Relaxed surfaces of Ba4N2I (P2/m)

Miller indices refer to the conventional cell with roughly a = 7.0 Å, b = 4.0 Å, c = 8.5 Å, beta = 105.9°. A slab's termination, or an adsorbate's site, needn't be the most stable one. Unless it was free, the lattice is the bulk crystal's, which may come from another functional.

A (212) slab (24 Ba, 6 I and 12 N atoms), relaxed in r2SCAN+rVV10 with the first 18 atoms held:
42
Lattice="10.8211 0 0 4.6123 10.786 0 0 0 28.6456" pbc="T T F"
Ba 10.142 7.588 11.986
Ba 6.208 0.507 12.144
I 4.688 3.65 12.573
N 12.405 9.043 12.573
Ba 3.168 6.792 13.001
Ba 14.668 10.498 13.159
N 5.48 8.171 13.594
Ba 7.113 5.844 14.03
Ba 7.792 9.55 14.187
I 1.66 1.906 14.616
N 9.376 7.299 14.616
Ba 10.961 5.049 15.044
Ba 11.639 8.754 15.202
N 13.273 6.428 15.637
Ba 4.085 4.101 16.073
Ba 4.763 7.807 16.231
I 9.452 0.163 16.659
N 6.348 5.556 16.659
Ba 2.098 1.449 6.994
N 3.615 1.301 8.779
Ba 5.639 2.803 8.869
Ba 9.465 9.979 9.006
N 7.061 0.835 9.819
Ba 13.317 9.551 9.784
Ba 9.356 2.214 10.026
I 7.776 5.604 10.038
N 10.701 0.112 10.762
Ba 6.185 8.634 10.921
Ba 2.283 1.421 10.988
N 8.477 9.725 11.594
I 4.985 0.381 16.953
Ba 8.67 6.846 17.32
Ba 7.769 3.275 17.39
N 10.265 4.705 17.441
Ba 11.608 2.635 18.215
Ba 12.382 6.05 18.357
N 3.065 4.013 18.462
Ba 5.374 5.678 19.241
N 6.514 3.572 19.677
Ba 4.365 2.283 19.852
I 8.259 7.205 20.82
Ba 8.22 3.74 21.327

A (10-1) slab (12 Ba, 3 I and 6 N atoms), relaxed in r2SCAN+rVV10 with the first 7 atoms held:
21
Lattice="4.0479 0 0 0 9.61 0 0 0 31.5951" pbc="T T F"
Ba 2.024 7.73 14.03
I 0 1.067 14.22
N 0 5.872 14.22
Ba 2.024 4.015 14.409
Ba 0 5.854 17.005
N 2.024 4.004 17.285
Ba 0 2.153 17.565
I 0 4.989 7.668
Ba 2.024 1.922 7.977
Ba 2.024 7.964 8.252
N 0 0.223 8.438
Ba 0 9.603 10.98
N 2.024 7.68 11.092
Ba 0 5.889 11.303
Ba 2.024 3.941 20.172
Ba 2.024 0.179 20.351
N 0 2.139 20.372
I 0 6.859 20.441
N 2.024 0.05 22.943
Ba 0 1.94 23.037
Ba 0 8.099 23.648

A (001) slab (8 Ba, 2 I and 4 N atoms), relaxed in r2SCAN+rVV10 with the first 5 atoms held:
14
Lattice="4.0479 0 0 0 7.18 0 0 0 29.5953" pbc="T T F"
N 0 0 12.003
N 2.024 3.59 12.003
Ba 0 4.792 13.437
Ba 2.024 1.129 13.49
I 0 2.501 16.105
I 0 4.718 7.969
Ba 2.024 5.965 10.485
Ba 0 2.422 10.571
Ba 0 0.159 18.69
Ba 2.024 3.841 18.706
N 2.024 1.362 20.142
N 0 4.955 20.277
Ba 0 2.534 21.584
Ba 2.024 6.141 21.653

A (013) slab (20 Ba, 5 I and 10 N atoms), relaxed in r2SCAN+rVV10 with the first 18 atoms held:
35
Lattice="7.18 0 0 -2.1774 14.656 0 0 0 29.4528" pbc="T T F"
I 2.501 5.651 12.433
Ba 0.211 10.499 12.377
N 1.413 12.979 12.433
Ba 4.792 0.803 12.488
Ba 3.874 8.792 13.466
N 5.003 11.302 13.566
Ba -1.049 13.812 13.665
Ba 0.211 7.145 14.644
I 2.501 2.297 14.699
N 1.413 9.625 14.699
Ba 2.614 12.105 14.754
Ba 3.874 5.438 15.733
N 5.003 7.948 15.832
Ba -1.049 10.458 15.931
Ba 0.211 3.791 16.91
N 1.413 6.271 16.965
Ba 2.614 8.751 17.02
I 0.324 13.599 16.965
I 2.912 13.657 7.796
Ba 4.525 2.21 8.758
I 2.663 9.233 10.121
Ba -0.035 13.88 10.05
N 3.213 1.424 10.499
Ba 3.653 12.427 11.049
Ba 1.124 2.475 11.39
N 0.06 0.055 11.602
N 4.982 4.822 18.143
Ba 3.886 2.1 18.208
Ba -0.986 7.111 18.19
N 1.388 3.07 18.957
Ba 2.697 5.332 19.332
Ba 0.482 0.652 19.445
N 5.471 1.687 20.218
Ba 6.492 3.908 20.522
Ba 4.43 0.765 22.087

A (10-3) slab (16 Ba, 4 I and 8 N atoms), relaxed in r2SCAN+rVV10 with the first 13 atoms held:
28
Lattice="4.0479 0 0 0 21.0294 0 0 0 29.2583" pbc="T T F"
N 2.024 4.502 12.102
Ba 2.024 20.607 12.574
Ba 0 6.168 12.954
N 0 1.197 13.503
I 0 11.711 13.503
Ba 0 17.255 14.052
Ba 2.024 2.816 14.432
N 2.024 18.921 14.904
Ba 2.024 13.996 15.375
Ba 0 20.587 15.755
I 0 5.101 16.304
N 0 15.615 16.304
Ba 0 10.644 16.854
I 0 4.13 7.961
Ba 2.024 6.375 9.685
I 0 18.372 10.787
N 0 7.797 10.987
Ba 0 2.984 11.198
Ba 2.024 9.412 11.534
Ba 2.024 17.289 17.204
N 2.024 12.361 17.642
Ba 2.024 7.493 17.967
Ba 0 13.972 18.533
N 0 9.14 19.176
Ba 0 4.17 19.611
N 2.024 5.875 19.953
Ba 2.024 10.699 20.036
Ba 0 7.33 21.143

A (001) slab (16 Ba, 4 I and 8 N atoms), relaxed in r2SCAN+rVV10:
28
Lattice="4.0479 0 0 0 14.36 0 0 0 32.2106" pbc="T T F"
I 0 11.985 7.983
Ba 0 9.665 10.545
Ba 2.024 13.246 10.491
Ba 2.024 5.955 10.596
Ba 0 2.468 10.704
N 0 0.139 11.997
N 0 7.124 11.952
N 2.024 10.776 12.024
N 2.024 3.647 12.128
Ba 2.024 8.338 13.439
Ba 0 12.021 13.447
Ba 2.024 1.134 13.557
Ba 0 4.852 13.587
I 0 9.686 16.035
I 0 2.496 16.176
Ba 0 7.331 18.624
Ba 2.024 11.048 18.654
Ba 0 0.161 18.764
Ba 2.024 3.844 18.772
N 2.024 8.535 20.083
N 2.024 1.407 20.187
N 0 12.043 20.213
N 0 5.059 20.258
Ba 0 9.715 21.506
Ba 2.024 6.228 21.615
Ba 0 2.517 21.665
Ba 2.024 13.297 21.719
I 0 0.198 24.227

A (102) slab (16 Ba, 4 I and 8 N atoms), relaxed in r2SCAN+rVV10 with the first 12 atoms held:
28
Lattice="4.0479 0 0 0 18.4611 0 0 0 27.431" pbc="T T F"
N 2.024 3.216 11.33
I 0 12.446 11.33
Ba 2.024 0.35 11.568
Ba 0 9.209 12.702
N 0 6.432 12.925
Ba 0 3.655 13.148
Ba 2.024 12.514 14.282
I 0 0.417 14.521
N 2.024 9.648 14.521
Ba 2.024 6.782 14.759
Ba 0 15.64 15.893
N 0 12.864 16.116
I 0 6.188 8.233
Ba 2.024 17.687 8.208
Ba 2.024 13.546 8.435
Ba 0 2.81 9.495
N 2.024 15.603 9.539
N 0 0.194 9.846
Ba 2.024 5.984 11.027
Ba 0 15.891 11.012
Ba 0 10.137 16.33
I 0 4.396 16.652
Ba 2.024 1.317 17.428
N 2.024 15.719 17.665
Ba 2.024 13.242 17.99
N 0 0.736 18.903
Ba 0 16.69 19.264
Ba 0 1.878 20.906

A (21-2) slab (20 Ba, 5 I and 10 N atoms), relaxed in r2SCAN+rVV10 with the first 14 atoms held:
35
Lattice="9.61 0 0 -3.7376 10.1551 0 0 0 28.8664" pbc="T T F"
Ba 0.019 4.773 12.342
N 0 9.681 12.564
I 4.805 9.681 12.564
Ba 3.719 4.435 12.787
Ba 1.88 1.254 13.635
N 1.869 6.217 13.786
Ba 5.595 1.026 13.937
Ba 0.019 8 14.785
N 3.738 2.753 15.008
I 8.543 2.753 15.008
Ba 3.719 7.662 15.231
Ba 1.88 4.481 16.079
N 1.869 9.445 16.23
Ba 5.595 4.253 16.381
Ba -0.997 7.277 8.299
Ba 5.446 10.012 9.061
Ba 1.663 4.409 9.272
I 4.766 6.391 9.604
N -1.999 9.205 9.564
Ba 3.351 0.946 10.298
N 0.25 6.338 10.256
Ba 1.88 7.932 11.434
N 2.014 3.13 11.486
Ba -1.908 7.863 11.635
Ba 3.673 0.945 17.282
Ba 7.391 0.867 17.491
N 3.636 5.777 17.456
I -1.166 6.123 17.746
N 5.336 2.389 18.524
Ba 1.961 7.737 18.565
Ba 5.776 8.251 19.417
N 3.642 9.443 19.46
Ba 3.989 4.275 19.551
I -0.651 9.599 20.598
Ba 6.174 1.056 20.708

A (101) slab (40 Ba, 10 I and 20 N atoms), relaxed in r2SCAN+rVV10 with the first 18 atoms held:
70
Lattice="8.0959 0 0 0 12.4454 0 0 0 40.8351" pbc="T T F"
Ba 2.024 10.929 17.368
Ba 6.072 10.929 17.368
Ba 0 8.056 18.734
Ba 4.048 8.056 18.734
I 0 4.574 19.23
I 4.048 4.574 19.23
N 0 10.797 19.23
N 4.048 10.797 19.23
Ba 0 1.093 19.726
Ba 4.048 1.093 19.726
Ba 2.024 10.665 21.092
Ba 6.072 10.665 21.092
N 2.024 1.051 21.597
N 6.072 1.051 21.597
Ba 2.024 3.882 22.101
Ba 6.072 3.882 22.101
Ba 0 1.009 23.468
Ba 4.048 1.009 23.468
Ba 2.015 12.438 8.106
Ba 6.081 12.439 8.106
N 0 0.414 9.712
N 4.048 0.528 9.701
I 0 6.555 9.932
Ba 0 2.964 10.243
Ba 4.048 2.988 10.246
Ba 2.061 12.42 11.536
Ba 6.035 12.42 11.536
I 4.048 8.482 11.559
N 2.048 2.728 12.141
N 6.048 2.728 12.141
Ba 2.04 5.547 12.624
Ba 6.056 5.547 12.624
Ba 0 2.635 13.962
Ba 4.048 2.649 14.009
I 0 11.464 14.292
N 0 5.408 14.381
I 4.048 11.605 14.454
N 4.048 5.375 14.597
Ba 0 8.085 15.042
Ba 4.048 8.101 15.06
Ba 2.017 5.208 16.361
Ba 6.079 5.208 16.361
N 1.985 8.055 16.865
N 6.111 8.055 16.865
I 4.047 9.944 23.877
I 8.095 9.935 23.869
N 0 3.773 23.999
N 4.048 3.774 24.004
Ba 4.047 6.434 24.439
Ba 8.095 6.431 24.441
Ba 2.023 3.583 25.914
Ba 6.07 3.583 25.914
N 2.02 6.468 26.35
N 6.072 6.468 26.35
Ba 2.021 9.211 26.664
Ba 6.072 9.211 26.664
Ba 4.046 6.496 28.174
Ba 8.094 6.496 28.177
Ba 4.046 12.037 28.351
Ba 8.094 12.04 28.353
N 4.045 9.272 28.472
N 8.093 9.273 28.475
I 4.045 3.141 29.052
I 8.093 3.143 29.056
N 2.02 11.988 30.262
N 6.067 11.988 30.262
Ba 2.022 9.46 30.375
Ba 6.07 9.46 30.375
Ba 4.044 0.57 31.559
Ba 8.092 0.568 31.561

A (10-4) slab (20 Ba, 5 I and 10 N atoms), relaxed in r2SCAN+rVV10 with the first 18 atoms held:
35
Lattice="4.0479 0 0 0 27.7819 0 0 0 28.5509" pbc="T T F"
Ba 2.024 19.748 12.141
Ba 2.024 1.861 12.196
I 0 10.804 12.169
N 2.024 24.695 12.169
N 0 21.265 13.229
Ba 0 26.267 13.184
Ba 0 16.264 13.274
I 0 3.945 14.289
Ba 2.024 12.888 14.262
N 2.024 17.836 14.289
Ba 2.024 22.783 14.317
N 0 14.406 15.349
Ba 0 19.407 15.304
Ba 0 9.404 15.395
Ba 2.024 6.028 16.382
N 2.024 10.976 16.41
Ba 2.024 15.923 16.437
I 0 24.867 16.41
Ba 2.024 5.754 8.069
Ba 0 2.29 9.039
N 0 7.064 9.308
Ba 2.024 8.707 10.005
Ba 2.024 26.595 10.018
N 2.024 3.742 10.102
N 0 0.321 11.011
Ba 0 5.348 11.228
Ba 0 23.174 11.157
Ba 0 2.502 17.49
Ba 0 12.461 17.461
N 0 7.395 17.69
N 2.024 4.099 18.108
I 0 17.925 18.436
Ba 2.024 9.038 18.674
Ba 0 5.452 19.438
I 0 11.103 20.617

A (10-2) slab (16 Ba, 4 I and 8 N atoms), relaxed in r2SCAN+rVV10 with the first 14 atoms held:
28
Lattice="4.0479 0 0 0 14.6882 0 0 0 32.362" pbc="T T F"
I 0 7.144 12.429
N 2.024 14.488 12.429
Ba 0 1.598 12.947
Ba 2.024 9.744 13.831
N 0 11.511 14.435
Ba 2.024 13.278 15.038
Ba 0 6.735 15.922
I 0 1.189 16.44
N 2.024 8.533 16.44
Ba 0 10.331 16.958
Ba 2.024 3.789 17.842
N 0 5.556 18.446
Ba 2.024 7.322 19.049
Ba 0 0.78 19.933
Ba 0 4.037 8.111
N 2.024 5.692 8.998
Ba 0 7.431 9.011
Ba 2.024 0.922 9.839
N 0 2.636 10.378
Ba 2.024 4.467 11.257
Ba 0 12.686 11.915
N 2.024 2.642 20.332
I 0 9.598 20.89
Ba 0 4.236 21.036
Ba 2.024 12.479 21.852
N 0 14.204 22.174
Ba 2.024 1.069 23.24
I 0 3.639 24.443

A (10-2) slab (24 Ba, 6 I and 12 N atoms), relaxed in r2SCAN+rVV10 with the first 14 atoms held:
42
Lattice="4.0479 0 0 0 14.6882 0 0 0 40.384" pbc="T T F"
I 0 1.189 16.44
N 2.024 8.533 16.44
Ba 0 10.331 16.958
Ba 2.024 3.789 17.842
N 0 5.556 18.446
Ba 2.024 7.322 19.049
Ba 0 0.78 19.933
N 2.024 2.578 20.451
I 0 9.922 20.451
Ba 0 4.376 20.969
Ba 2.024 12.522 21.853
N 0 14.288 22.457
Ba 2.024 1.367 23.06
Ba 0 9.513 23.944
Ba 0 3.983 8.138
N 2.024 5.644 9.006
Ba 0 7.378 8.987
Ba 2.024 0.897 9.873
N 0 2.612 10.413
Ba 2.024 4.442 11.289
Ba 0 12.637 11.902
I 0 7.174 12.399
N 2.024 14.463 12.437
Ba 0 1.521 12.982
Ba 2.024 9.731 13.845
N 0 11.528 14.355
Ba 2.024 13.263 15.04
Ba 0 6.726 15.927
I 0 4.055 24.359
N 2.024 11.337 24.479
Ba 0 13.112 25.037
Ba 2.024 6.616 25.907
N 0 8.435 26.435
Ba 2.024 10.157 27.023
Ba 0 3.581 27.794
N 2.024 5.466 28.34
I 0 12.357 28.959
Ba 0 7.05 29.072
Ba 2.024 0.597 29.715
N 0 2.326 30.01
Ba 2.024 3.88 31.087
I 0 6.382 32.443

A (012) slab (16 Ba, 4 I and 8 N atoms), relaxed in r2SCAN+rVV10 with the first 10 atoms held:
28
Lattice="7.18 0 0 -2.1774 11.5269 0 0 0 28.3332" pbc="T T F"
Ba 3.874 6.204 12.185
Ba 2.614 9.705 12.796
N 1.413 7.262 13.229
Ba 0.211 4.82 13.663
Ba -1.049 8.321 14.274
I 2.501 0.077 14.67
N 5.003 5.841 14.67
Ba 3.874 3.361 15.066
Ba 2.614 6.862 15.677
N 1.413 4.419 16.111
Ba 0.627 0.049 7.11
N 4.56 11.101 9.119
Ba 3.547 8.876 9.274
Ba 4.566 0.767 9.722
N 1.457 10.012 10.641
Ba 0.163 7.725 10.723
Ba -1.059 11.112 11.186
I 2.329 3.076 11.417
N 5.085 8.505 11.786
Ba 0.062 1.922 16.203
Ba -0.897 5.262 17.269
N 4.951 2.709 17.557
I 0.224 8.535 17.791
Ba 3.349 0.421 18.012
N 1.347 1.825 18.37
Ba 2.598 3.98 18.537
Ba 6.479 1.87 19.685
I -0.17 5.043 20.731

A (100) slab (8 Ba, 2 I and 4 N atoms), relaxed in r2SCAN+rVV10 with the first 5 atoms held:
14
Lattice="4.0479 0 0 0 8.4893 0 0 0 29.2115" pbc="T T F"
N 2.024 0.921 12.842
I 0 5.165 12.842
Ba 0 8.332 14.372
Ba 2.024 2.99 14.84
N 0 1.842 16.312
Ba 2.024 0.728 7.93
N 0 0.192 9.507
Ba 2.024 7.332 10.811
Ba 0 2.03 11.343
Ba 2.024 0.516 17.784
Ba 0 3.8 18.273
N 2.024 2.396 19.572
I 0 7.032 20.133
Ba 0 1.844 21.113

A (20-1) slab (16 Ba, 4 I and 8 N atoms), relaxed in r2SCAN+rVV10 with the first 11 atoms held:
28
Lattice="4.0479 0 0 0 16.652 0 0 0 29.1239" pbc="T T F"
Ba 0 1.008 12.266
Ba 2.024 9.374 12.347
N 0 7.717 13.207
N 2.024 16.043 13.207
Ba 2.024 6.06 14.067
Ba 0 14.426 14.148
I 0 3.249 14.976
Ba 0 8.725 15.804
Ba 2.024 0.439 15.885
N 2.024 7.108 16.745
N 0 15.434 16.745
Ba 2.024 0.933 8.588
Ba 0 9.685 8.604
I 0 3.586 9.735
N 2.024 8.543 9.864
N 0 16.519 9.911
Ba 0 6.855 10.552
Ba 2.024 14.881 10.645
I 0 12.05 11.149
Ba 2.024 13.65 17.521
Ba 0 5.396 17.611
I 0 10.904 18.915
Ba 0 16.426 19.257
Ba 2.024 7.985 19.454
N 2.024 14.623 19.927
N 0 6.194 20.049
Ba 2.024 4.892 21.129
Ba 0 13.569 21.202
